Relaxed structures from a DFT study of these cases:
- N on O's site with added H near the interface of amorphous Al2O3 on bixbyite In2O3(001)
- N on O's site near the interface of amorphous Al2O3 on bixbyite In2O3(001)

They can include metastable forms and reference structures, such as a clean host or a free molecule. Learned potentials proposed many of the starting structures, and made any amorphous part.

A periodic cell (Al44In48NO137, charge +3), relaxed in r2SCAN:
230
Lattice="10.1571 0 0 0 10.1571 0 0 0 26.5713" pbc="T T T"
O 9.731 3.259 0.02
O 2.808 4.41 0.031
O 6.629 4.043 0.143
O 3.913 9.31 0.308
In 2.652 7.718 0.96
In 10.151 4.992 1.077
In 0.216 9.77 1.058
In 7.948 2.662 1.178
In 5.325 5.367 1.219
In 7.593 7.712 1.16
In 5.287 0.441 1.303
In 2.783 2.597 1.274
O 1.237 6.342 2.021
O 9.341 1.21 2.062
O 6.333 9.04 2.161
O 4.268 3.913 2.267
O 3.999 6.711 2.305
O 1.386 3.634 2.444
O 1.725 9.093 2.406
O 8.778 4.122 2.494
O 6.781 6.274 2.514
O 9.098 8.606 2.452
O 3.708 1.206 2.585
O 6.545 1.666 2.605
In 2.714 5.168 3.299
In 7.865 0.068 3.355
In 0.501 7.702 3.641
In 10.04 2.658 3.661
In 5.53 7.688 3.684
In 4.977 2.593 3.807
In 2.68 0.08 4.032
In 7.804 5.196 4.071
O 8.801 1.244 4.841
O 1.401 1.706 4.783
O 6.484 3.635 4.828
O 1.74 6.304 4.809
O 9.123 6.776 4.789
O 4.02 8.651 4.755
O 3.698 4.102 4.921
O 6.809 9.136 4.852
O 9.25 3.996 5.219
O 6.346 6.392 5.245
O 1.259 9.07 5.2
O 4.115 1.274 5.285
In 0.174 0.468 6.223
In 7.829 2.664 6.227
In 5.273 4.873 6.25
In 0.167 5.549 6.228
In 2.685 7.723 6.206
In 7.784 7.756 6.227
In 5.257 9.927 6.227
In 2.703 2.668 6.258
O 6.388 1.335 7.161
O 1.241 4.014 7.209
O 4.127 6.389 7.188
O 9.205 9.096 7.174
O 6.854 4.129 7.538
O 3.649 9.152 7.534
O 1.713 1.237 7.56
O 9.138 1.703 7.636
O 8.758 6.342 7.551
O 1.357 6.791 7.624
O 6.428 8.723 7.627
N 4.013 3.629 7.758
In 7.775 0.146 8.41
In 2.673 5.232 8.482
In 0.494 2.695 8.778
In 5.655 2.697 8.785
In 4.879 7.79 8.772
In 9.973 7.777 8.77
In 2.673 0.151 9.09
In 7.79 5.261 9.112
O 6.432 6.835 9.848
O 6.804 1.282 9.941
O 4.003 1.767 9.871
O 9.121 3.67 9.873
O 1.343 8.758 9.881
O 8.743 9.215 9.94
O 1.692 4.134 10.01
O 3.637 6.423 9.966
O 1.268 1.365 10.344
O 6.396 4.082 10.312
O 9.204 6.448 10.334
O 4.099 9.195 10.311
In 5.2 0.557 11.331
In 7.808 2.734 11.295
In 0.142 4.9 11.326
In 5.262 5.627 11.291
In 2.685 7.847 11.314
In 7.741 7.809 11.296
In 0.129 10.013 11.313
In 2.669 2.703 11.353
O 4.137 4.061 12.165
O 6.292 9.163 12.229
O 1.239 6.46 12.338
O 9.197 1.399 12.376
O 6.423 1.842 12.615
O 6.804 6.396 12.627
O 8.763 4.147 12.663
O 4.035 6.907 12.683
O 9.105 8.787 12.656
O 1.692 9.226 12.659
O 3.635 1.341 12.822
O 1.371 3.677 12.778
In 7.689 0.174 13.424
In 2.733 5.307 13.389
In 4.935 2.796 13.836
In 0.425 7.766 13.814
In 9.994 2.771 13.944
In 5.494 7.797 13.932
In 7.885 5.348 14.171
In 2.546 0.122 14.279
O 3.901 4.367 14.825
O 8.922 7.034 14.899
O 6.976 9.004 14.868
O 4.151 9.119 15.005
O 1.071 1.471 15.104
O 6.721 3.623 15.066
O 8.682 1.173 15.196
O 5.814 1.302 15.17
O 2.099 6.347 15.229
O 6.121 6.215 15.271
O 9.357 4.217 15.375
O 1.102 8.964 15.441
Al 7.262 2.058 15.787
Al 7.986 8.129 15.951
Al 4.761 0.241 16.07
Al 10.132 0.229 16.105
Al 5.989 4.769 16.232
O 3.347 1.266 16.302
Al 3.085 5.021 16.288
O 1.637 3.955 16.446
Al 1.705 7.402 16.648
Al 1.899 2.163 16.761
Al 0.079 4.835 16.762
O 9.112 9.114 16.923
O 4.619 4.137 17.151
O 0.161 6.57 17.235
O 7.018 7.673 17.345
O 7.44 4.919 17.367
O 0.594 1.151 17.545
O 5.633 10.03 17.524
O 7.326 2.14 17.555
O 3.023 6.297 17.579
O 1.42 8.609 17.984
Al 9.828 8.159 18.335
Al 8.004 3.554 18.42
O 9.777 4.022 18.378
Al 7.433 6.346 18.38
O 2.398 2.846 18.529
Al 5.853 8.48 18.475
Al 4.123 3.256 18.58
Al 6.527 0.914 18.704
O 4.171 8.261 18.953
O 5.924 6.539 19.24
Al 0.709 0.748 19.278
Al 3.786 6.452 19.276
Al 2.557 8.794 19.287
O 4.998 1.876 19.384
O 8.747 6.981 19.425
Al 1.064 3.612 19.471
O 6.821 9.472 19.569
O 9.721 9.545 19.626
O 6.909 3.984 19.724
O 4.175 4.614 19.695
O 2.407 0.318 19.768
O 7.7 1.508 20.05
O 2.167 7.283 20.102
O 0.244 2.208 20.217
O 1.783 4.736 20.647
Al 5.868 5.325 20.607
Al 8.215 9.898 20.646
Al 3.898 1.036 20.746
Al 6.457 2.609 20.906
O 4.347 6.371 21.194
Al 8.453 6.835 21.226
Al 3.58 4.24 21.446
Al 1.487 6.342 21.409
O 3.048 2.442 21.524
Al 9.23 2.318 21.613
O 5.513 1.233 21.715
O 5.389 3.959 21.779
O 7.175 5.782 21.756
O 7.865 8.437 21.782
O 3.686 9.507 21.756
O 9.118 0.582 22.049
O 9.942 6.173 21.961
O 7.717 3.026 22.116
Al 3.939 7.755 22.168
O 0.159 3.397 22.599
O 2.297 7.303 22.726
Al 1.851 2.804 22.897
O 1.454 0.951 23.012
O 2.815 4.463 23.049
Al 6.784 4.26 23.101
Al 2.907 10.15 23.187
Al 6.949 8.366 23.313
Al 10.109 0.08 23.404
Al 5.686 1.198 23.446
Al 9.846 4.973 23.364
O 5.205 7.862 23.472
O 0.061 8.563 23.947
O 6.886 10.066 23.987
O 4.088 0.88 24.138
O 8.306 4.723 24.14
O 6.091 2.741 24.166
O 5.909 5.363 24.277
O 7.861 7.386 24.447
O 0.835 5.792 24.515
Al 1.704 7.625 24.455
O 2.538 9.226 24.601
O 1.691 3.071 24.691
O 9.476 1.054 24.824
Al 2.427 4.833 24.778
Al 4.914 6.691 24.848
O 3.166 6.634 25.191
Al 7.399 5.774 25.29
Al 7.891 0.394 25.379
Al 9.384 7.795 25.382
Al 0.508 2.178 25.598
Al 3.255 0.333 25.731
Al 5.523 2.932 25.804
O 4.125 4.388 25.84
O 6.009 6.801 26.322
O 0.878 8.001 26.276
O 8.564 9.179 26.325
O 6.863 1.348 26.419
O 1.627 1.062 26.54
O 4.273 1.802 26.505
O 8.765 6.337 26.522

A periodic cell (Al44In48NO137, charge +4, net moment 1 μB), relaxed in r2SCAN:
230
Lattice="10.1571 0 0 0 10.1571 0 0 0 26.5713" pbc="T T T"
O 6.685 4.109 0.058
O 2.131 4.538 0.172
O 3.912 9.349 0.294
In 0.185 4.965 0.937
In 2.662 7.699 0.923
In 0.223 9.773 1.034
In 7.96 2.691 1.114
In 7.617 7.711 1.148
In 5.296 0.479 1.229
In 2.754 2.755 1.17
In 5.306 5.385 1.165
O 9.323 1.2 2.05
O 1.226 6.379 2.114
O 6.328 9.055 2.134
O 4.263 3.967 2.223
O 4.008 6.737 2.314
O 8.855 4.129 2.429
O 1.733 9.098 2.384
O 3.692 1.26 2.523
O 6.778 6.274 2.48
O 9.093 8.616 2.458
O 6.545 1.679 2.557
O 1.449 3.584 2.627
In 7.846 0.072 3.304
In 2.695 5.198 3.282
In 10.009 2.639 3.595
In 0.506 7.709 3.612
In 5.525 7.708 3.634
In 4.959 2.568 3.701
In 2.681 0.086 3.934
In 7.902 5.213 3.954
O 1.33 1.623 4.741
O 6.58 3.563 4.686
O 8.773 1.219 4.834
O 9.156 6.776 4.794
O 4.021 8.683 4.756
O 6.799 9.143 4.85
O 3.713 4.036 4.912
O 1.8 6.309 4.888
O 9.277 3.982 5.235
O 6.399 6.384 5.172
O 1.246 9.079 5.174
O 4.091 1.318 5.293
In 5.458 4.747 5.992
In 2.561 2.667 6.064
In 0.148 0.44 6.189
In 7.852 2.62 6.188
In 0.19 5.546 6.196
In 7.778 7.745 6.196
In 2.638 7.825 6.196
In 5.242 9.934 6.195
O 6.347 1.339 7.176
O 1.351 4.019 7.248
O 4.298 6.611 7.17
O 9.197 9.077 7.175
O 1.734 1.295 7.522
O 6.8 4.013 7.542
N 4.122 5.283 7.503
O 8.747 6.307 7.54
O 9.137 1.671 7.634
O 1.328 6.85 7.626
O 6.432 8.735 7.63
O 3.652 9.187 7.552
In 7.778 0.119 8.408
In 2.386 5.384 8.699
In 5.74 2.635 8.829
In 0.483 2.66 8.774
In 9.93 7.789 8.784
In 4.915 7.928 8.88
In 2.677 0.194 9.074
In 7.773 5.24 9.09
O 4.024 1.873 9.774
O 9.106 3.646 9.863
O 6.42 6.827 9.869
O 1.34 8.761 9.885
O 6.841 1.231 9.979
O 3.621 6.511 9.987
O 8.732 9.197 9.962
O 1.639 4.097 10.072
O 1.288 1.353 10.344
O 6.389 4.071 10.302
O 9.198 6.419 10.328
O 4.075 9.275 10.351
In 7.815 2.706 11.309
In 5.259 5.617 11.3
In 7.744 7.783 11.323
In 0.13 9.985 11.318
In 5.213 0.575 11.368
In 2.686 2.677 11.371
In 0.092 4.88 11.376
In 2.695 7.888 11.353
O 4.134 4.051 12.155
O 6.293 9.141 12.237
O 1.239 6.44 12.343
O 9.191 1.347 12.373
O 6.426 1.846 12.642
O 6.828 6.354 12.641
O 8.739 4.107 12.674
O 4.043 6.887 12.688
O 9.117 8.726 12.691
O 1.69 9.226 12.69
O 3.638 1.318 12.82
O 1.352 3.642 12.778
In 7.674 0.135 13.448
In 2.736 5.277 13.383
In 0.461 7.748 13.816
In 10.002 2.688 13.929
In 4.919 2.754 13.886
In 5.503 7.746 13.955
In 7.825 5.264 14.195
In 2.573 0.092 14.312
O 3.811 4.272 14.823
O 7.046 8.887 14.844
O 8.991 6.946 15.04
O 4.166 9.069 15.008
O 1.064 1.391 15.104
O 6.647 3.579 15.102
O 8.676 1.119 15.201
O 5.837 1.206 15.175
O 2.143 6.335 15.227
O 6.124 6.162 15.281
O 9.245 4.05 15.356
O 1.074 8.898 15.484
Al 7.258 2.023 15.789
Al 7.978 8.101 16.034
Al 4.776 0.169 16.102
Al 10.12 0.201 16.117
O 3.353 1.211 16.282
Al 5.994 4.756 16.294
Al 3.012 4.951 16.287
O 1.573 3.853 16.364
Al 1.598 7.328 16.642
Al 0.002 4.64 16.707
Al 1.908 2.104 16.761
O 10.139 6.436 16.945
O 9.081 9.126 16.979
O 4.573 4.166 17.155
O 7.452 4.878 17.403
O 7.027 7.617 17.394
O 7.278 2.095 17.549
O 0.612 1.103 17.563
O 5.575 9.917 17.582
O 2.707 6.117 17.672
O 1.317 8.464 18.036
O 9.761 3.979 18.375
Al 7.545 6.315 18.422
O 2.385 2.857 18.508
Al 7.972 3.472 18.466
Al 9.735 8.349 18.483
Al 4.119 3.255 18.594
Al 5.835 8.342 18.591
Al 6.473 0.859 18.712
O 4.096 8.037 18.907
Al 0.737 0.81 19.325
Al 2.54 8.755 19.283
O 4.964 1.852 19.363
Al 3.436 6.314 19.376
O 6.159 6.63 19.416
O 8.876 7.008 19.436
Al 1.076 3.648 19.474
O 6.793 9.452 19.614
O 2.427 0.293 19.731
O 6.882 3.99 19.728
O 4.195 4.619 19.692
O 9.699 9.664 19.694
O 7.666 1.52 20
O 2.068 7.336 20.206
O 0.27 2.257 20.254
O 1.824 4.821 20.584
Al 5.871 5.354 20.622
Al 8.162 9.949 20.706
Al 3.914 1.042 20.761
Al 6.478 2.619 20.912
O 4.273 6.327 21.211
Al 8.455 6.835 21.258
O 3.065 2.469 21.516
Al 3.619 4.268 21.51
Al 1.477 6.343 21.53
O 5.539 1.235 21.707
Al 9.3 2.345 21.689
O 3.703 9.5 21.748
O 5.411 3.963 21.789
O 7.182 5.772 21.808
O 7.874 8.439 21.801
O 9.93 6.152 22.002
O 9.093 0.613 22.078
O 7.769 3.055 22.071
Al 3.943 7.746 22.187
O 0.204 3.419 22.651
O 2.322 7.322 22.794
O 1.454 0.932 22.941
Al 1.894 2.807 22.926
Al 6.834 4.248 23.083
O 2.778 4.495 23.074
Al 2.902 10.135 23.186
Al 6.957 8.33 23.34
Al 10.121 0.055 23.402
Al 5.703 1.171 23.447
Al 9.862 4.982 23.428
O 5.208 7.827 23.478
O 0.049 8.538 23.943
O 6.888 10.033 23.989
O 4.093 0.878 24.116
O 6.169 2.716 24.117
O 8.304 4.696 24.161
O 5.896 5.349 24.262
O 0.847 5.811 24.535
O 7.852 7.324 24.457
Al 1.705 7.627 24.509
O 2.497 9.265 24.619
O 1.769 2.977 24.706
O 9.496 1.021 24.812
Al 4.897 6.687 24.88
Al 2.46 4.773 24.954
O 3.172 6.705 25.316
Al 7.905 0.379 25.373
Al 7.413 5.696 25.373
Al 9.379 7.754 25.377
Al 0.516 2.155 25.595
O 4.286 4.414 25.586
Al 3.236 0.378 25.732
Al 5.504 3.038 25.699
O 6.019 6.803 26.316
O 0.865 7.999 26.292
O 8.565 9.155 26.313
O 6.881 1.33 26.41
O 4.274 1.891 26.462
O 9.679 3.208 26.539
O 8.793 6.316 26.534
O 1.621 1.061 26.564

A periodic cell (Al44In48NO137, charge +4, net moment 1 μB), relaxed in r2SCAN:
230
Lattice="10.1571 0 0 0 10.1571 0 0 0 26.5713" pbc="T T T"
O 9.653 3.233 0.007
O 2.016 4.415 0.036
O 6.692 4.13 0.073
O 3.924 9.368 0.299
In 0.078 4.975 1.03
In 2.661 7.769 0.969
In 0.207 9.791 1.062
In 2.743 2.657 1.247
In 7.94 2.7 1.173
In 5.327 5.401 1.189
In 7.619 7.733 1.171
In 5.294 0.503 1.273
O 1.262 6.371 2.047
O 9.325 1.222 2.07
O 6.341 9.085 2.14
O 4.215 3.97 2.18
O 4.011 6.746 2.296
O 1.727 9.123 2.401
O 8.808 4.144 2.491
O 6.78 6.29 2.494
O 9.105 8.625 2.464
O 3.699 1.258 2.561
O 6.537 1.721 2.589
O 1.403 3.62 2.559
In 7.857 0.098 3.342
In 2.701 5.201 3.305
In 0.51 7.715 3.638
In 10.021 2.668 3.67
In 5.538 7.729 3.653
In 4.961 2.63 3.761
In 2.689 0.087 4.001
In 7.825 5.218 4.044
O 4.023 8.667 4.745
O 8.777 1.262 4.848
O 1.378 1.673 4.779
O 6.479 3.665 4.801
O 1.75 6.316 4.833
O 9.139 6.784 4.787
O 6.813 9.166 4.846
O 3.702 4.098 4.907
O 6.362 6.436 5.205
O 1.265 9.074 5.196
O 4.131 1.286 5.257
O 9.237 4.002 5.262
In 0.161 0.461 6.212
In 2.687 2.622 6.18
In 7.789 2.667 6.222
In 5.263 4.935 6.165
In 0.177 5.556 6.218
In 2.691 7.739 6.205
In 7.791 7.764 6.208
In 5.256 9.927 6.213
O 6.361 1.338 7.183
O 1.336 4.015 7.187
O 4.112 6.373 7.188
O 9.208 9.089 7.179
O 6.697 4.109 7.549
O 8.737 6.308 7.535
O 3.662 9.155 7.529
O 1.718 1.238 7.554
O 9.128 1.714 7.624
O 1.339 6.797 7.623
O 6.438 8.722 7.618
N 3.914 3.589 7.793
In 7.786 0.133 8.41
In 2.649 5.3 8.506
In 5.659 2.641 8.825
In 0.513 2.676 8.767
In 4.896 7.786 8.764
In 9.962 7.763 8.773
In 2.686 0.136 9.085
In 7.774 5.239 9.098
O 9.12 3.65 9.843
O 6.436 6.814 9.848
O 4.032 1.751 9.873
O 1.352 8.735 9.882
O 8.75 9.197 9.949
O 6.828 1.248 9.954
O 1.698 4.122 9.989
O 3.661 6.415 9.972
O 1.287 1.345 10.34
O 6.4 4.05 10.308
O 9.206 6.423 10.321
O 4.112 9.179 10.306
In 5.211 0.526 11.348
In 2.69 2.682 11.341
In 7.821 2.703 11.288
In 0.144 4.878 11.307
In 5.28 5.601 11.292
In 2.719 7.837 11.308
In 7.752 7.784 11.294
In 0.146 9.977 11.305
O 4.155 4.032 12.156
O 6.307 9.127 12.234
O 1.262 6.429 12.325
O 9.205 1.347 12.361
O 6.44 1.821 12.627
O 8.775 4.114 12.642
O 6.846 6.358 12.626
O 4.06 6.876 12.678
O 9.128 8.724 12.679
O 1.718 9.204 12.665
O 3.644 1.312 12.822
O 1.375 3.646 12.751
In 7.692 0.14 13.425
In 2.757 5.269 13.365
In 0.485 7.749 13.784
In 10.016 2.702 13.895
In 4.935 2.752 13.854
In 5.517 7.756 13.933
In 7.854 5.269 14.16
In 2.584 0.09 14.282
O 3.852 4.296 14.819
O 7.052 8.91 14.834
O 9.008 6.964 15.024
O 4.176 9.077 15.01
O 1.083 1.408 15.089
O 6.674 3.59 15.08
O 8.691 1.133 15.191
O 5.84 1.229 15.181
O 2.148 6.342 15.213
O 9.276 4.072 15.337
O 6.159 6.186 15.266
O 1.083 8.91 15.463
Al 7.272 2.035 15.776
Al 7.987 8.116 16.012
Al 4.781 0.186 16.095
Al 10.13 0.219 16.093
O 3.364 1.222 16.303
Al 6 4.768 16.253
Al 3.033 4.976 16.269
O 1.598 3.875 16.366
Al 1.608 7.355 16.613
Al 1.916 2.119 16.737
Al 0.025 4.67 16.687
O 10.154 6.463 16.943
O 9.091 9.144 16.961
O 4.594 4.188 17.15
O 7.456 4.9 17.384
O 7.039 7.645 17.383
O 0.617 1.125 17.548
O 7.301 2.114 17.544
O 5.59 9.946 17.578
O 2.744 6.152 17.653
O 1.331 8.49 18.015
Al 7.985 3.51 18.439
O 9.774 4.008 18.362
Al 7.548 6.336 18.399
O 2.395 2.873 18.512
Al 9.746 8.363 18.456
Al 4.128 3.272 18.573
Al 5.855 8.376 18.572
Al 6.496 0.883 18.701
O 4.118 8.078 18.905
Al 0.746 0.833 19.304
Al 3.482 6.352 19.343
Al 2.551 8.781 19.254
O 4.984 1.882 19.366
O 6.164 6.647 19.403
O 8.877 7.029 19.424
Al 1.085 3.67 19.459
O 6.813 9.473 19.606
O 2.436 0.313 19.727
O 6.905 4.012 19.724
O 4.199 4.638 19.68
O 9.716 9.678 19.681
O 7.683 1.534 20.012
O 0.281 2.278 20.247
O 2.091 7.353 20.178
O 1.824 4.826 20.605
Al 5.882 5.372 20.611
Al 3.921 1.064 20.747
Al 8.184 9.969 20.692
Al 6.486 2.638 20.898
O 4.288 6.348 21.203
Al 8.448 6.859 21.235
O 3.064 2.478 21.519
Al 3.622 4.284 21.476
Al 1.468 6.378 21.489
O 5.542 1.256 21.705
Al 9.302 2.371 21.668
O 5.415 3.981 21.779
O 7.18 5.799 21.812
O 7.886 8.465 21.798
O 3.7 9.529 21.752
O 9.925 6.18 21.982
O 9.122 0.638 22.073
O 7.774 3.079 22.071
Al 3.944 7.769 22.171
O 0.21 3.439 22.658
O 2.321 7.333 22.774
Al 1.902 2.839 22.928
O 1.468 0.991 23.028
Al 6.832 4.27 23.078
O 2.818 4.483 23.068
Al 2.92 0.013 23.191
Al 6.971 8.36 23.332
Al 10.117 0.1 23.42
Al 5.712 1.202 23.44
Al 9.858 5.016 23.412
O 5.215 7.861 23.469
O 0.056 8.583 23.951
O 6.892 10.061 23.993
O 4.102 0.918 24.125
O 6.184 2.739 24.122
O 8.304 4.73 24.16
O 5.881 5.37 24.273
O 0.867 5.85 24.493
O 7.854 7.355 24.463
Al 1.699 7.655 24.492
O 2.542 9.262 24.61
O 9.474 1.06 24.826
O 1.719 3.075 24.759
Al 2.521 4.875 24.849
Al 4.922 6.745 24.878
O 3.183 6.671 25.279
Al 7.887 0.411 25.389
Al 7.415 5.721 25.38
Al 9.38 7.794 25.387
Al 0.48 2.183 25.624
O 4.297 4.388 25.567
Al 3.254 0.391 25.731
Al 5.533 3.023 25.721
O 6.023 6.827 26.321
O 0.88 8.03 26.284
O 8.56 9.188 26.323
O 6.855 1.374 26.415
O 4.261 1.901 26.48
O 8.792 6.344 26.542
O 1.617 1.082 26.555

A periodic cell (Al44In48NO137, charge +3, net moment 2 μB), relaxed in r2SCAN:
230
Lattice="10.1571 0 0 0 10.1571 0 0 0 26.5713" pbc="T T T"
O 6.49 3.938 0.208
O 1.973 4.548 0.272
O 3.878 9.426 0.263
In 0.007 4.987 0.848
In 2.661 7.741 0.753
In 0.166 9.773 0.974
In 5.3 0.513 1.136
In 7.905 2.641 1.078
In 5.22 5.35 1.123
In 7.534 7.703 1.054
In 2.684 2.755 1.186
O 9.322 1.189 2.066
O 1.011 6.394 2.064
O 6.277 9.061 2.085
O 3.916 6.768 2.177
O 1.681 9.043 2.29
O 8.781 4.104 2.438
O 6.699 6.274 2.443
O 9.018 8.61 2.397
O 3.69 1.266 2.468
O 4.16 4.053 2.457
O 6.556 1.676 2.564
O 1.465 3.497 2.768
In 2.5 5.301 3.059
In 7.823 0.055 3.253
In 5.478 7.713 3.543
In 5.02 2.542 3.631
In 9.954 2.635 3.617
In 0.412 7.724 3.556
In 2.673 10.112 3.765
In 7.75 5.189 3.934
O 1.289 1.421 4.679
O 9.072 6.777 4.729
O 3.992 8.635 4.702
O 8.67 1.263 4.827
O 6.794 9.153 4.81
O 6.266 3.721 4.862
O 1.802 6.191 4.854
O 4.225 1.216 5.108
O 9.119 4.001 5.25
O 6.332 6.473 5.153
O 1.218 8.963 5.152
In 0.006 0.351 6.107
In 2.64 1.94 6.136
In 0.065 5.605 6.109
In 7.694 2.659 6.198
In 2.682 7.721 6.169
In 7.758 7.763 6.166
In 5.283 9.871 6.173
O 3.549 3.843 6.328
In 5.39 5.098 6.331
O 1.378 3.771 6.757
N 2.52 4.413 6.992
O 6.278 1.348 7.203
O 9.144 9.062 7.184
O 4.151 6.467 7.342
O 8.68 6.294 7.515
O 3.633 9.219 7.494
O 1.544 1.105 7.627
O 9.069 1.716 7.598
O 6.665 4.086 7.634
O 1.234 6.794 7.578
O 6.44 8.734 7.619
In 7.749 0.144 8.436
In 2.551 5.66 8.752
In 9.912 7.791 8.792
In 4.941 7.881 8.837
In 0.404 2.567 8.857
In 5.688 2.633 8.897
In 2.672 0.107 9.141
In 7.766 5.26 9.145
O 3.975 1.838 9.782
O 1.648 4.125 9.835
O 9.099 3.653 9.884
O 6.453 6.847 9.888
O 1.368 8.688 9.904
O 6.828 1.245 10.007
O 8.754 9.223 9.955
O 3.722 6.521 10.125
O 9.208 6.432 10.324
O 4.118 9.238 10.344
O 1.285 1.341 10.38
O 6.393 4.074 10.358
In 2.7 2.71 11.344
In 0.13 4.905 11.348
In 5.206 0.565 11.411
In 7.818 2.731 11.368
In 5.319 5.636 11.398
In 7.756 7.815 11.355
In 0.133 9.989 11.367
In 2.735 7.919 11.452
O 4.125 4.076 12.155
O 1.255 6.469 12.339
O 6.305 9.157 12.264
O 9.204 1.39 12.396
O 6.422 1.856 12.656
O 1.36 3.678 12.702
O 8.772 4.155 12.684
O 6.855 6.389 12.664
O 9.13 8.769 12.688
O 1.697 9.258 12.704
O 3.636 1.348 12.813
O 4.066 6.908 12.767
In 2.725 5.307 13.41
In 7.697 0.158 13.475
In 4.933 2.791 13.891
In 0.441 7.738 13.886
In 10.01 2.774 13.969
In 5.522 7.784 14.026
In 7.902 5.343 14.236
In 2.555 0.143 14.338
O 3.829 4.303 14.819
O 8.94 7.019 14.934
O 6.997 8.999 14.912
O 4.16 9.119 15.021
O 1.081 1.498 15.12
O 6.737 3.616 15.092
O 8.698 1.172 15.204
O 5.822 1.295 15.181
O 2.101 6.365 15.229
O 6.101 6.167 15.294
O 9.39 4.215 15.389
O 1.115 8.994 15.452
Al 7.272 2.046 15.801
Al 8.026 8.13 15.98
Al 4.781 0.231 16.089
Al 10.151 0.233 16.132
O 3.354 1.257 16.286
Al 6.048 4.757 16.298
Al 3.111 4.993 16.309
O 1.65 3.959 16.469
Al 1.746 7.374 16.697
Al 1.921 2.173 16.792
Al 0.093 4.829 16.798
O 9.145 9.115 16.948
O 4.643 4.114 17.149
O 0.202 6.56 17.269
O 7.506 4.903 17.392
O 7.057 7.649 17.355
O 5.652 10.005 17.528
O 0.623 1.151 17.564
O 7.342 2.126 17.554
O 3.058 6.28 17.58
O 1.464 8.61 17.994
O 9.812 4.002 18.405
Al 7.487 6.337 18.403
Al 9.87 8.154 18.359
O 2.435 2.841 18.537
Al 8.046 3.511 18.451
Al 5.884 8.448 18.483
Al 4.16 3.25 18.605
Al 6.543 0.891 18.706
O 4.202 8.238 18.955
O 5.961 6.522 19.238
Al 0.742 0.738 19.299
Al 3.81 6.436 19.297
Al 2.599 8.789 19.307
O 5.017 1.851 19.376
O 8.794 6.986 19.435
Al 1.112 3.606 19.502
O 6.846 9.452 19.563
O 9.755 9.536 19.638
O 6.915 3.954 19.709
O 4.208 4.608 19.708
O 2.442 0.314 19.782
O 7.72 1.491 20.014
O 2.196 7.27 20.097
O 0.287 2.2 20.231
Al 5.904 5.301 20.6
Al 8.23 9.889 20.647
O 1.831 4.732 20.671
Al 3.94 1.04 20.759
Al 6.505 2.586 20.904
O 4.378 6.352 21.2
Al 8.497 6.842 21.235
Al 1.533 6.338 21.417
O 3.101 2.453 21.54
Al 3.632 4.253 21.512
O 5.555 1.226 21.715
Al 9.324 2.306 21.653
O 7.247 5.744 21.704
O 5.447 3.941 21.779
O 7.851 8.427 21.772
O 3.735 9.489 21.756
O 9.145 0.566 22.032
O 9.992 6.178 21.951
O 7.792 3.002 22.084
Al 3.987 7.734 22.194
O 0.233 3.396 22.621
O 2.345 7.296 22.727
Al 1.928 2.82 22.942
O 1.475 0.956 22.956
Al 6.895 4.24 23.053
O 2.857 4.462 23.133
Al 2.922 10.15 23.163
Al 6.897 8.332 23.295
Al 10.154 0.049 23.367
Al 9.935 4.985 23.355
Al 5.7 1.198 23.455
O 5.188 7.763 23.514
O 0.096 8.53 23.878
O 6.861 10.032 23.956
O 4.078 0.92 24.107
O 8.398 4.711 24.11
O 6.15 2.732 24.159
O 6.058 5.368 24.151
O 7.914 7.4 24.367
Al 1.719 7.636 24.42
O 0.86 5.825 24.519
O 2.489 9.286 24.59
O 1.736 3.009 24.736
O 9.487 0.993 24.776
Al 4.842 6.413 24.866
Al 2.426 4.781 25.044
Al 7.461 5.835 25.166
Al 7.904 0.325 25.325
O 3.122 6.774 25.318
Al 9.421 7.769 25.315
Al 0.464 2.158 25.568
Al 5.314 3.23 25.613
Al 3.198 0.435 25.695
O 4.211 4.627 25.659
O 0.845 8.027 26.25
O 6.039 6.748 26.255
O 8.58 9.115 26.263
O 4.213 1.976 26.428
O 6.941 1.149 26.479
O 9.591 3.174 26.512
O 8.759 6.33 26.45
O 1.573 1.077 26.551
